Relaxed structures from a DFT study of Cu on Si's site at the Si core of the basal 90° Shockley partial in SiC (P63mc)

They can include metastable forms and reference structures, such as a clean host or a free molecule. Learned potentials proposed many of the starting structures, and made any amorphous part.

The defect in the dipole's cell (C448CuSi447, charge -1), relaxed in r2SCAN:
896
Lattice="19.5527 -20.1928 -1.5565 17.7566 20.1928 1.5522 0 0 12.3107" pbc="T T T"
Si 8.973 -2.386 -0.186
C 8.889 -5.502 -0.064
C 17.573 -17.964 -0.016
Si 19.363 -17.343 -0.01
C 19.453 -15.449 -0.011
Si 15.937 -14.792 -0.012
Si 21.241 -14.825 -0.012
C 15.973 -12.9 -0.012
C 21.283 -12.923 -0.014
Si 14.209 -12.267 -0.013
Si 19.511 -12.288 -0.012
Si 24.852 -12.312 -0.02
C 14.207 -10.394 -0.012
C 19.52 -10.396 -0.012
C 24.864 -10.403 -0.015
Si 12.43 -9.787 -0.015
Si 17.742 -9.764 -0.011
Si 23.083 -9.759 -0.012
Si 28.432 -9.761 -0.017
C 12.412 -7.912 -0.02
C 17.72 -7.871 -0.01
C 23.073 -7.85 -0.009
C 28.439 -7.835 -0.01
Si 8.883 -7.353 -0.036
Si 14.171 -7.28 -0.012
Si 19.49 -7.241 -0.009
Si 24.856 -7.203 -0.009
Si 30.229 -7.201 -0.017
C 14.13 -5.403 -0.009
C 19.436 -5.351 -0.007
C 24.826 -5.298 -0.004
C 30.251 -5.285 -0.021
Si 10.643 -4.886 -0.02
Si 5.406 -4.812 -0.022
Si 15.875 -4.747 -0.006
Si 21.203 -4.708 -0.007
Si 32.068 -4.68 -0.013
Si 26.616 -4.623 0.022
C 10.652 -3.054 -0.009
C 5.488 -2.925 -0.019
C 15.775 -2.856 0.002
C 21.09 -2.814 -0.008
C 32.143 -2.774 -0.017
Si 13.99 -2.253 0.004
Si 3.786 -2.238 0.01
Si 19.273 -2.2 -0.003
Si 24.68 -2.131 0.012
Si 30.341 -2.095 -0.031
C 13.788 -0.365 0.028
C 19.067 -0.314 0.002
C 24.343 -0.26 -0.015
C 36.001 -0.302 -0.005
C 26.56 -2.71 0.08
C 4.051 -0.346 0.07
Si 5.929 0.243 0.122
Si 11.994 0.229 0.071
Cu 27.29 0.475 0.258
Si 9.406 0.205 1.202
C 8.07 -3.027 1.362
C 8.969 2.095 1.413
C 20.228 -17.98 1.531
Si 22.036 -17.364 1.535
C 22.119 -15.467 1.528
C 16.806 -15.43 1.526
Si 23.918 -14.853 1.521
Si 18.582 -14.808 1.526
C 13.329 -12.874 1.526
C 18.624 -12.912 1.526
C 23.953 -12.942 1.521
Si 16.857 -12.279 1.526
Si 22.178 -12.297 1.525
C 11.55 -10.405 1.525
C 16.861 -10.395 1.526
C 22.19 -10.398 1.527
C 27.539 -10.412 1.522
Si 9.773 -9.806 1.522
Si 15.085 -9.772 1.527
Si 20.408 -9.763 1.528
Si 25.759 -9.757 1.524
C 9.765 -7.94 1.51
C 15.063 -7.889 1.526
C 20.39 -7.864 1.53
C 25.759 -7.838 1.529
Si 11.529 -7.323 1.525
Si 16.824 -7.255 1.529
Si 22.167 -7.228 1.53
Si 27.545 -7.188 1.533
C 6.255 -5.455 1.515
C 11.508 -5.461 1.529
C 16.773 -5.369 1.532
C 22.117 -5.335 1.532
C 27.547 -5.274 1.545
Si 8.028 -4.876 1.456
Si 13.242 -4.785 1.529
Si 18.528 -4.726 1.533
Si 23.893 -4.681 1.533
Si 29.366 -4.64 1.528
C 2.884 -2.871 1.54
C 13.168 -2.894 1.542
C 18.415 -2.833 1.536
C 23.782 -2.787 1.536
C 29.419 -2.74 1.527
Si 6.37 -2.358 1.525
Si 11.396 -2.31 1.526
Si 16.614 -2.216 1.542
Si 21.951 -2.182 1.534
Si 33.097 -2.166 1.525
C 1.34 -0.317 1.55
C 21.717 -0.298 1.532
C 33.338 -0.275 1.5
Si 19.913 0.326 1.54
Si 35.143 0.338 1.523
Si 29.803 0.442 1.513
Si 25.17 0.484 1.469
C 19.741 2.218 1.543
Si 5.18 2.795 1.543
Si 10.755 2.757 1.515
Si 16.161 2.821 1.546
Si 21.49 2.861 1.541
Si 31.842 2.901 1.54
C 5.248 4.696 1.535
C 10.69 4.659 1.53
C 16.072 4.712 1.542
C 21.406 4.746 1.545
C 31.922 4.789 1.541
Si 7.056 5.307 1.508
Si 12.472 5.316 1.539
Si 17.844 5.354 1.543
Si 23.162 5.392 1.548
Si 28.431 5.46 1.541
C 7.078 7.227 1.526
C 12.445 7.226 1.54
C 17.801 7.25 1.543
C 23.124 7.276 1.546
C 28.429 7.33 1.542
Si 10.655 7.854 1.537
Si 16.016 7.87 1.542
Si 21.348 7.883 1.543
Si 26.654 7.915 1.546
C 10.658 9.771 1.541
C 16.007 9.765 1.543
C 21.33 9.763 1.541
C 26.645 9.779 1.537
Si 14.229 10.404 1.543
Si 19.56 10.395 1.542
Si 24.869 10.382 1.539
C 14.249 12.311 1.546
C 19.571 12.286 1.543
C 24.865 12.252 1.534
Si 16.037 12.932 1.546
Si 21.346 12.898 1.541
C 16.09 14.826 1.548
C 21.387 14.781 1.542
Si 17.886 15.451 1.548
Si 27.602 -2.065 1.61
C 11.156 -0.42 1.592
C 16.398 -0.331 1.559
Si 3.147 0.302 1.567
Si 14.576 0.285 1.583
C 3.351 2.193 1.55
C 14.388 2.178 1.55
C 24.983 2.324 1.555
C 30.068 2.318 1.553
Si 26.736 2.958 1.565
C 26.672 4.841 1.577
C 17.997 17.347 1.555
Si 16.245 17.997 1.552
C 6.743 -0.523 1.758
C 27.992 -0.258 1.89
C 8.276 -0.526 2.471
Si 8.807 -2.357 2.905
Si 8.882 -7.339 3.044
C 8.877 -5.478 3.019
Si 10.617 -4.83 3.049
C 24.424 -0.255 3.024
C 30.756 -0.229 2.994
Si 32.519 0.369 3.039
Si 7.942 2.719 2.971
C 7.955 4.641 3.025
C 17.57 -17.963 3.062
Si 19.361 -17.342 3.067
C 19.451 -15.448 3.066
Si 15.949 -14.779 3.066
Si 21.239 -14.824 3.065
C 15.979 -12.893 3.066
C 21.282 -12.922 3.064
Si 14.209 -12.274 3.067
Si 19.51 -12.288 3.066
Si 24.855 -12.314 3.057
C 14.208 -10.399 3.066
C 19.52 -10.396 3.067
C 24.866 -10.403 3.063
Si 12.432 -9.792 3.063
Si 17.742 -9.766 3.066
Si 23.083 -9.76 3.066
Si 28.432 -9.761 3.063
C 12.418 -7.922 3.059
C 17.719 -7.873 3.068
C 23.073 -7.851 3.069
C 28.44 -7.834 3.072
Si 14.173 -7.281 3.063
Si 19.489 -7.242 3.069
Si 24.855 -7.205 3.068
Si 30.229 -7.2 3.072
C 14.133 -5.403 3.064
C 19.434 -5.353 3.072
C 24.824 -5.301 3.071
C 30.252 -5.283 3.079
Si 5.407 -4.818 3.064
Si 15.875 -4.745 3.071
Si 21.201 -4.71 3.071
Si 32.074 -4.687 3.071
Si 26.612 -4.627 3.077
C 5.493 -2.94 3.072
C 10.574 -2.934 3.056
C 15.772 -2.851 3.079
C 21.083 -2.818 3.073
C 32.16 -2.791 3.075
C 26.545 -2.71 3.09
Si 3.781 -2.248 3.079
Si 13.982 -2.246 3.086
Si 19.269 -2.2 3.075
Si 24.68 -2.141 3.058
Si 30.376 -2.095 3.059
C 3.97 -0.35 3.109
C 13.702 -0.364 3.14
C 19.057 -0.316 3.072
C 35.992 -0.301 3.071
Si 5.763 0.24 3.145
Si 0.495 0.321 3.091
Si 17.256 0.311 3.086
Si 22.567 0.356 3.055
C 6.068 2.13 3.067
C 11.666 2.12 3.086
C 17.079 2.204 3.082
C 22.378 2.242 3.08
C 32.701 2.261 3.072
Si 13.458 2.783 3.09
Si 18.837 2.841 3.078
Si 24.11 2.906 3.098
Si 34.476 2.871 3.073
Si 29.28 3.01 3.098
C 13.38 4.681 3.08
C 18.747 4.729 3.08
C 24.045 4.783 3.093
C 29.304 4.864 3.084
Si 9.76 5.279 3.064
Si 15.162 5.335 3.082
Si 20.509 5.37 3.081
Si 25.795 5.44 3.099
Si 31.071 5.443 3.079
C 9.759 7.207 3.074
C 15.124 7.239 3.081
C 20.466 7.26 3.081
C 25.772 7.312 3.09
Si 7.978 7.862 3.069
Si 13.335 7.861 3.081
Si 18.687 7.877 3.081
Si 23.999 7.9 3.083
Si 29.311 7.922 3.08
C 13.332 9.768 3.082
C 18.673 9.764 3.081
C 23.984 9.77 3.078
Si 11.552 10.421 3.08
Si 16.899 10.4 3.082
Si 22.213 10.389 3.08
C 11.566 12.344 3.083
C 16.917 12.298 3.083
C 22.216 12.27 3.079
Si 18.698 12.918 3.083
Si 23.99 12.868 3.072
Si 13.362 12.957 3.083
C 18.75 14.808 3.085
C 13.403 14.857 3.084
Si 20.535 15.427 3.083
Si 15.212 15.472 3.086
C 15.315 17.37 3.087
Si 18.905 17.98 3.093
Si 11.824 0.22 3.187
C 27.544 2.386 3.169
Si 27.859 0.575 3.531
Si 8.339 0.214 4.293
C 8.056 -3.006 4.495
Si 29.961 0.549 4.498
C 8.797 2.081 4.502
C 20.227 -17.979 4.605
Si 22.033 -17.36 4.609
C 22.118 -15.466 4.602
C 16.806 -15.432 4.605
Si 23.918 -14.851 4.596
Si 18.583 -14.809 4.606
C 13.324 -12.884 4.605
C 18.623 -12.912 4.605
C 23.953 -12.941 4.596
Si 16.857 -12.279 4.606
Si 22.178 -12.297 4.602
C 11.551 -10.405 4.602
C 16.86 -10.395 4.606
C 22.19 -10.397 4.604
C 27.538 -10.414 4.598
Si 9.774 -9.806 4.596
Si 15.085 -9.772 4.604
Si 20.408 -9.762 4.605
Si 25.76 -9.756 4.603
C 9.766 -7.941 4.582
C 15.062 -7.887 4.604
C 20.391 -7.862 4.607
C 25.759 -7.836 4.608
Si 11.528 -7.32 4.588
Si 16.824 -7.254 4.606
Si 22.168 -7.226 4.608
Si 27.543 -7.181 4.612
C 6.255 -5.461 4.596
C 11.507 -5.455 4.582
C 16.772 -5.369 4.61
C 22.122 -5.33 4.611
C 27.53 -5.252 4.624
Si 8.019 -4.867 4.555
Si 13.248 -4.796 4.603
Si 18.527 -4.726 4.611
Si 23.901 -4.675 4.611
Si 29.331 -4.6 4.607
C 2.886 -2.865 4.62
C 13.182 -2.915 4.614
C 18.413 -2.833 4.614
C 23.801 -2.775 4.61
C 29.325 -2.629 4.605
Si 11.415 -2.363 4.626
Si 6.374 -2.299 4.608
Si 16.615 -2.216 4.618
Si 21.952 -2.177 4.609
Si 33.112 -2.17 4.603
C 1.354 -0.317 4.639
C 16.41 -0.33 4.624
C 21.7 -0.295 4.585
C 33.341 -0.278 4.593
Si 14.601 0.288 4.641
Si 19.901 0.326 4.604
Si 35.143 0.339 4.609
Si 25.118 0.38 4.627
C 3.365 2.188 4.633
C 14.403 2.181 4.623
C 19.731 2.219 4.616
C 24.967 2.28 4.642
C 30.149 2.401 4.626
Si 10.686 2.685 4.599
Si 5.2 2.781 4.627
Si 16.169 2.824 4.621
Si 21.477 2.861 4.616
Si 31.892 2.942 4.618
C 10.657 4.619 4.61
C 5.256 4.686 4.615
C 16.077 4.714 4.619
C 21.4 4.748 4.619
C 31.943 4.816 4.618
Si 7.063 5.293 4.587
Si 12.455 5.296 4.616
Si 17.847 5.355 4.619
Si 23.152 5.407 4.62
Si 28.428 5.452 4.63
C 7.08 7.219 4.603
C 12.437 7.215 4.617
C 17.802 7.251 4.62
C 23.119 7.285 4.619
C 28.427 7.323 4.622
Si 10.653 7.855 4.614
Si 16.017 7.87 4.619
Si 21.344 7.886 4.62
Si 26.652 7.916 4.624
C 10.658 9.771 4.617
C 16.007 9.766 4.62
C 21.328 9.765 4.619
C 26.644 9.778 4.614
Si 14.229 10.407 4.619
Si 19.558 10.395 4.62
Si 24.869 10.384 4.615
C 14.249 12.313 4.621
C 19.57 12.286 4.621
C 24.866 12.256 4.611
Si 16.037 12.933 4.622
Si 21.345 12.897 4.619
C 16.09 14.827 4.623
C 21.386 14.779 4.62
Si 17.886 15.452 4.625
C 17.996 17.351 4.631
Si 16.242 17.997 4.627
Si 27.366 -2.065 4.672
C 6.592 -0.403 4.687
Si 3.174 0.297 4.665
Si 26.677 2.98 4.677
C 26.664 4.842 4.65
C 11.027 -0.533 4.837
C 26.871 -0.238 4.846
C 9.483 -0.554 5.513
Si 8.973 -2.386 5.97
C 17.579 -17.964 6.14
Si 19.367 -17.342 6.145
C 19.455 -15.449 6.144
Si 15.938 -14.794 6.143
Si 21.242 -14.825 6.143
C 15.971 -12.902 6.143
C 21.284 -12.923 6.142
Si 14.206 -12.272 6.143
Si 19.512 -12.288 6.143
Si 24.853 -12.312 6.135
C 14.206 -10.397 6.142
C 19.52 -10.396 6.144
C 24.865 -10.402 6.141
Si 12.43 -9.787 6.14
Si 17.743 -9.764 6.144
Si 23.083 -9.758 6.143
Si 28.433 -9.764 6.138
C 12.412 -7.912 6.135
C 17.72 -7.871 6.145
C 23.074 -7.849 6.147
C 28.442 -7.839 6.143
Si 8.882 -7.352 6.119
Si 14.171 -7.28 6.143
Si 19.489 -7.241 6.146
Si 24.857 -7.202 6.148
Si 30.232 -7.205 6.136
C 8.889 -5.502 6.091
C 14.13 -5.402 6.146
C 19.435 -5.351 6.149
C 30.257 -5.291 6.131
Si 10.644 -4.886 6.136
Si 5.406 -4.812 6.133
Si 15.875 -4.746 6.15
Si 21.201 -4.707 6.149
Si 32.076 -4.687 6.141
C 10.652 -3.054 6.146
C 5.487 -2.925 6.136
C 21.084 -2.812 6.149
C 32.159 -2.785 6.136
Si 30.37 -2.105 6.125
C 24.23 -0.265 6.122
C 35.999 -0.302 6.145
C 30.662 -0.217 6.083
Si 22.492 0.348 6.14
Si 32.495 0.372 6.123
C 11.693 2.122 6.142
Si 7.953 2.722 6.09
C 7.959 4.644 6.125
Si 9.761 5.282 6.144
Si 7.978 7.861 6.146
C 24.826 -5.293 6.154
Si 26.617 -4.624 6.185
C 15.776 -2.854 6.158
C 26.559 -2.696 6.244
Si 13.991 -2.252 6.159
Si 3.785 -2.238 6.165
Si 19.269 -2.197 6.153
Si 24.642 -2.121 6.177
C 13.789 -0.365 6.184
C 4.05 -0.346 6.225
C 19.058 -0.312 6.154
Si 11.994 0.229 6.227
Si 0.489 0.323 6.165
Si 17.248 0.311 6.167
C 6.098 2.139 6.183
C 17.075 2.204 6.163
C 22.35 2.244 6.154
C 32.702 2.259 6.154
C 27.514 2.357 6.228
Si 13.471 2.795 6.154
Si 18.835 2.839 6.159
Si 24.071 2.933 6.158
Si 29.268 2.95 6.176
Si 34.479 2.869 6.157
C 13.386 4.688 6.156
C 18.747 4.728 6.159
C 24.031 4.804 6.157
C 29.294 4.826 6.167
Si 15.165 5.338 6.157
Si 20.509 5.37 6.16
Si 25.786 5.447 6.178
Si 31.063 5.428 6.158
C 9.76 7.209 6.151
C 15.126 7.24 6.158
C 20.466 7.26 6.159
C 25.77 7.315 6.165
Si 13.336 7.86 6.155
Si 18.687 7.877 6.159
Si 23.996 7.901 6.16
Si 29.311 7.923 6.158
C 13.334 9.765 6.157
C 18.672 9.765 6.159
C 23.983 9.77 6.155
Si 11.555 10.416 6.157
Si 16.899 10.4 6.159
Si 22.211 10.389 6.157
C 11.572 12.333 6.159
C 16.917 12.299 6.16
C 22.216 12.27 6.157
Si 18.698 12.919 6.16
Si 23.99 12.865 6.152
Si 13.365 12.952 6.161
C 18.75 14.81 6.162
C 13.411 14.851 6.163
Si 20.535 15.43 6.162
Si 15.217 15.469 6.163
C 15.324 17.367 6.166
Si 18.906 17.98 6.173
Si 5.929 0.243 6.277
Si 27.164 0.539 6.546
Si 9.407 0.205 7.357
C 8.07 -3.027 7.517
Si 8.028 -4.876 7.612
Si 25.073 0.535 7.584
C 8.969 2.095 7.568
C 20.228 -17.98 7.688
Si 22.036 -17.364 7.691
C 22.119 -15.467 7.684
C 16.808 -15.43 7.68
Si 23.919 -14.853 7.676
Si 18.583 -14.808 7.681
C 13.328 -12.876 7.682
C 18.624 -12.911 7.681
C 23.953 -12.942 7.676
Si 16.857 -12.279 7.681
Si 22.178 -12.297 7.68
C 11.551 -10.404 7.679
C 16.861 -10.395 7.681
C 22.19 -10.397 7.682
C 27.54 -10.413 7.677
Si 9.773 -9.805 7.678
Si 15.085 -9.772 7.68
Si 20.408 -9.762 7.683
Si 25.76 -9.758 7.68
C 9.764 -7.939 7.665
C 15.063 -7.889 7.68
C 20.39 -7.863 7.685
C 25.761 -7.839 7.684
Si 11.529 -7.323 7.68
Si 16.825 -7.254 7.684
Si 22.166 -7.227 7.686
Si 27.549 -7.194 7.686
C 6.255 -5.455 7.67
C 11.508 -5.461 7.684
C 16.773 -5.369 7.688
C 22.116 -5.333 7.688
C 27.558 -5.284 7.694
Si 13.242 -4.785 7.685
Si 18.528 -4.724 7.689
Si 23.891 -4.677 7.692
Si 29.382 -4.659 7.685
C 2.883 -2.87 7.696
C 13.168 -2.894 7.697
C 18.415 -2.831 7.694
C 23.772 -2.786 7.698
C 29.455 -2.765 7.685
Si 6.37 -2.358 7.681
Si 11.396 -2.31 7.681
Si 16.614 -2.215 7.699
Si 21.941 -2.174 7.693
Si 33.109 -2.171 7.681
C 11.157 -0.42 7.748
C 1.337 -0.316 7.705
C 16.4 -0.329 7.718
C 21.684 -0.293 7.691
C 33.356 -0.279 7.659
Si 3.146 0.302 7.722
Si 14.577 0.286 7.74
Si 19.898 0.327 7.699
Si 35.153 0.337 7.68
Si 29.931 0.393 7.674
C 3.351 2.193 7.705
C 14.388 2.178 7.706
C 19.73 2.22 7.699
C 30.088 2.29 7.709
C 24.911 2.391 7.707
Si 5.18 2.795 7.699
Si 10.755 2.757 7.67
Si 16.162 2.821 7.702
Si 21.477 2.863 7.699
Si 31.857 2.895 7.697
C 5.248 4.696 7.69
C 10.69 4.659 7.686
C 16.073 4.712 7.698
C 21.4 4.749 7.7
C 31.923 4.784 7.696
C 26.665 4.856 7.723
Si 7.056 5.306 7.663
Si 12.473 5.316 7.694
Si 17.846 5.353 7.699
Si 23.152 5.403 7.706
Si 28.426 5.462 7.702
C 7.078 7.227 7.681
C 12.446 7.226 7.695
C 17.802 7.25 7.698
C 23.12 7.284 7.7
C 28.427 7.329 7.696
Si 10.656 7.854 7.692
Si 16.016 7.87 7.698
Si 21.345 7.885 7.699
Si 26.651 7.92 7.7
C 10.659 9.77 7.695
C 16.007 9.765 7.698
C 21.328 9.765 7.697
C 26.645 9.782 7.691
Si 14.229 10.404 7.698
Si 19.558 10.396 7.698
Si 24.867 10.383 7.694
C 14.249 12.31 7.699
C 19.57 12.287 7.699
C 24.865 12.252 7.689
Si 16.037 12.931 7.7
Si 21.345 12.899 7.696
C 16.091 14.825 7.702
C 21.386 14.781 7.697
Si 17.886 15.451 7.703
C 17.998 17.347 7.709
Si 16.246 17.996 7.705
Si 27.66 -2.098 7.757
Si 26.664 2.997 7.757
C 6.743 -0.523 7.913
C 28.179 -0.247 7.857
C 8.276 -0.526 8.626
Si 8.807 -2.357 9.06
Si 7.942 2.719 9.127
C 17.569 -17.963 9.221
Si 19.36 -17.342 9.224
C 19.451 -15.448 9.221
Si 15.949 -14.779 9.219
Si 21.239 -14.824 9.221
C 15.98 -12.893 9.22
C 21.282 -12.922 9.219
Si 14.211 -12.27 9.221
Si 19.51 -12.288 9.221
Si 24.855 -12.314 9.213
C 14.209 -10.397 9.219
C 19.52 -10.396 9.222
C 24.866 -10.404 9.218
Si 12.432 -9.791 9.218
Si 17.741 -9.765 9.222
Si 23.083 -9.759 9.221
Si 28.433 -9.762 9.218
C 12.418 -7.922 9.214
C 17.719 -7.872 9.223
C 23.074 -7.851 9.223
C 28.441 -7.838 9.227
Si 8.882 -7.339 9.2
Si 14.173 -7.281 9.218
Si 19.489 -7.241 9.224
Si 24.856 -7.204 9.224
Si 30.232 -7.206 9.229
C 8.877 -5.478 9.174
C 14.133 -5.403 9.22
C 19.435 -5.352 9.228
C 24.827 -5.301 9.224
C 30.259 -5.294 9.237
Si 5.407 -4.818 9.219
Si 10.617 -4.83 9.204
Si 15.875 -4.744 9.227
Si 21.201 -4.708 9.229
Si 32.081 -4.694 9.228
Si 26.619 -4.633 9.219
C 5.493 -2.94 9.227
C 10.574 -2.934 9.211
C 15.772 -2.851 9.235
C 21.084 -2.815 9.234
C 32.177 -2.801 9.231
C 26.568 -2.727 9.21
Si 3.78 -2.248 9.235
Si 13.982 -2.246 9.242
Si 19.271 -2.199 9.235
Si 24.691 -2.113 9.204
Si 30.402 -2.11 9.227
C 19.061 -0.314 9.239
C 35.992 -0.301 9.233
C 24.375 -0.234 9.164
C 30.807 -0.246 9.179
Si 0.495 0.321 9.249
Si 17.259 0.311 9.247
Si 22.561 0.357 9.207
Si 32.548 0.363 9.211
C 6.067 2.13 9.222
C 11.666 2.12 9.242
C 17.079 2.204 9.24
C 22.36 2.246 9.239
C 32.711 2.258 9.229
Si 13.459 2.783 9.246
Si 18.837 2.841 9.239
Si 34.481 2.871 9.23
Si 29.274 2.998 9.244
C 7.955 4.641 9.181
C 13.381 4.681 9.236
C 18.748 4.729 9.238
C 29.302 4.857 9.233
Si 9.76 5.279 9.22
Si 15.162 5.335 9.238
Si 20.51 5.37 9.24
Si 31.069 5.439 9.235
C 9.759 7.207 9.23
C 15.125 7.238 9.237
C 20.467 7.261 9.238
C 25.769 7.322 9.239
Si 7.978 7.861 9.224
Si 13.335 7.861 9.236
Si 18.688 7.877 9.237
Si 23.996 7.903 9.24
Si 29.311 7.924 9.235
C 13.333 9.767 9.237
C 18.673 9.765 9.237
C 23.982 9.772 9.234
Si 11.553 10.419 9.235
Si 16.899 10.4 9.237
Si 22.211 10.39 9.235
C 11.567 12.341 9.238
C 16.917 12.298 9.239
C 22.215 12.271 9.234
Si 18.697 12.918 9.238
Si 23.989 12.868 9.228
Si 13.363 12.953 9.238
C 18.749 14.809 9.241
C 13.408 14.851 9.239
Si 20.535 15.428 9.239
Si 15.216 15.469 9.241
C 15.323 17.366 9.242
Si 18.904 17.98 9.249
C 13.703 -0.364 9.296
C 3.969 -0.35 9.264
Si 5.763 0.24 9.301
Si 11.824 0.22 9.343
C 27.528 2.38 9.285
Si 24.083 2.929 9.261
C 24.034 4.804 9.253
Si 25.786 5.454 9.258
Si 27.849 0.552 9.556
Si 8.338 0.214 10.448
Si 29.928 0.555 10.633
C 9.765 -7.942 10.738
Si 11.528 -7.321 10.744
C 11.507 -5.455 10.737
Si 8.019 -4.867 10.71
C 8.056 -3.006 10.651
Si 25.178 0.386 10.742
C 8.796 2.081 10.657
Si 7.063 5.293 10.743
C 20.226 -17.979 10.762
Si 22.033 -17.36 10.765
C 22.118 -15.466 10.758
C 16.803 -15.432 10.76
Si 23.918 -14.851 10.752
Si 18.581 -14.81 10.761
C 13.332 -12.872 10.76
C 18.623 -12.913 10.76
C 23.953 -12.941 10.752
Si 16.857 -12.279 10.761
Si 22.177 -12.297 10.757
C 11.551 -10.404 10.757
C 16.86 -10.395 10.761
C 22.19 -10.398 10.759
C 27.539 -10.414 10.754
Si 9.774 -9.807 10.752
Si 15.085 -9.771 10.759
Si 20.409 -9.762 10.76
Si 25.76 -9.757 10.758
C 15.062 -7.887 10.759
C 20.392 -7.861 10.762
C 25.759 -7.837 10.762
Si 16.824 -7.254 10.762
Si 22.17 -7.224 10.763
Si 27.543 -7.181 10.765
C 6.255 -5.461 10.751
C 16.772 -5.369 10.765
C 22.125 -5.328 10.765
C 27.531 -5.257 10.773
Si 13.248 -4.796 10.759
Si 18.527 -4.726 10.767
Si 23.906 -4.671 10.763
Si 29.331 -4.6 10.759
C 2.886 -2.865 10.776
C 13.182 -2.916 10.769
C 18.413 -2.833 10.772
C 23.817 -2.768 10.761
C 29.329 -2.638 10.752
Si 11.415 -2.363 10.782
Si 6.374 -2.299 10.763
Si 16.615 -2.217 10.774
Si 21.966 -2.176 10.766
Si 33.112 -2.17 10.765
Si 27.356 -2.057 10.805
C 6.592 -0.403 10.842
C 1.354 -0.317 10.796
C 16.411 -0.331 10.782
C 21.731 -0.293 10.759
C 26.841 -0.306 10.768
C 33.341 -0.278 10.77
Si 3.174 0.297 10.822
Si 14.601 0.287 10.797
Si 19.917 0.327 10.771
Si 35.142 0.339 10.776
C 3.365 2.187 10.789
C 14.404 2.181 10.78
C 19.735 2.218 10.778
C 24.977 2.286 10.774
C 30.143 2.403 10.769
Si 10.686 2.684 10.754
Si 5.2 2.781 10.783
Si 16.17 2.824 10.778
Si 21.483 2.86 10.779
Si 31.885 2.941 10.768
Si 26.698 2.979 10.835
C 10.657 4.619 10.765
C 5.256 4.686 10.77
C 16.077 4.714 10.776
C 21.403 4.747 10.78
C 31.945 4.817 10.771
C 26.663 4.855 10.783
Si 12.455 5.296 10.771
Si 17.847 5.355 10.776
Si 23.155 5.406 10.787
Si 28.428 5.457 10.782
C 7.08 7.219 10.759
C 12.438 7.215 10.773
C 17.802 7.251 10.776
C 23.12 7.285 10.782
C 28.429 7.328 10.774
Si 10.654 7.854 10.769
Si 16.017 7.87 10.775
Si 21.346 7.886 10.778
Si 26.653 7.915 10.779
C 10.658 9.771 10.773
C 16.008 9.765 10.776
C 21.328 9.765 10.775
C 26.644 9.778 10.77
Si 14.23 10.406 10.776
Si 19.558 10.395 10.776
Si 24.869 10.384 10.771
C 14.249 12.313 10.778
C 19.57 12.286 10.776
C 24.866 12.256 10.766
Si 16.037 12.932 10.778
Si 21.345 12.898 10.774
C 16.091 14.826 10.78
C 21.386 14.779 10.776
Si 17.886 15.452 10.781
C 17.997 17.35 10.787
Si 16.243 17.996 10.785
C 11.026 -0.533 10.992
C 9.483 -0.554 11.668
C 30.588 -0.202 12.249
Si 7.953 2.722 12.245
Si 0.49 0.323 12.322
Si 17.252 0.31 12.324
Si 22.552 0.353 12.307
Si 32.456 0.377 12.286
C 6.098 2.139 12.338
C 11.692 2.122 12.297
C 17.077 2.203 12.32
C 22.378 2.242 12.316
C 32.689 2.262 12.31
C 27.547 2.456 12.343
Si 13.47 2.795 12.309
Si 18.838 2.839 12.317
Si 24.115 2.905 12.307
Si 34.47 2.869 12.312
Si 29.255 2.983 12.315
C 7.959 4.644 12.28
C 13.385 4.688 12.311
C 18.748 4.727 12.316
C 24.047 4.784 12.321
C 29.316 4.86 12.315
Si 9.761 5.282 12.299
Si 15.165 5.338 12.312
Si 20.51 5.369 12.317
Si 25.802 5.434 12.333
Si 31.07 5.443 12.311
C 9.76 7.209 12.307
C 15.126 7.24 12.313
C 20.467 7.259 12.316
C 25.774 7.309 12.321
Si 7.978 7.862 12.301
Si 13.336 7.86 12.311
Si 18.687 7.876 12.315
Si 24.001 7.899 12.318
Si 29.314 7.923 12.313
C 13.334 9.765 12.313
C 18.673 9.764 12.315
C 23.985 9.769 12.312
Si 11.554 10.416 12.313
Si 16.899 10.4 12.315
Si 22.213 10.388 12.313
C 11.572 12.332 12.318
C 16.917 12.298 12.317
C 22.216 12.269 12.312
Si 18.698 12.919 12.316
Si 23.99 12.865 12.307
Si 13.365 12.952 12.319
C 18.75 14.81 12.318
C 13.411 14.851 12.323
Si 20.535 15.43 12.318
Si 15.216 15.469 12.321
C 15.325 17.367 12.324
Si 18.906 17.98 12.33
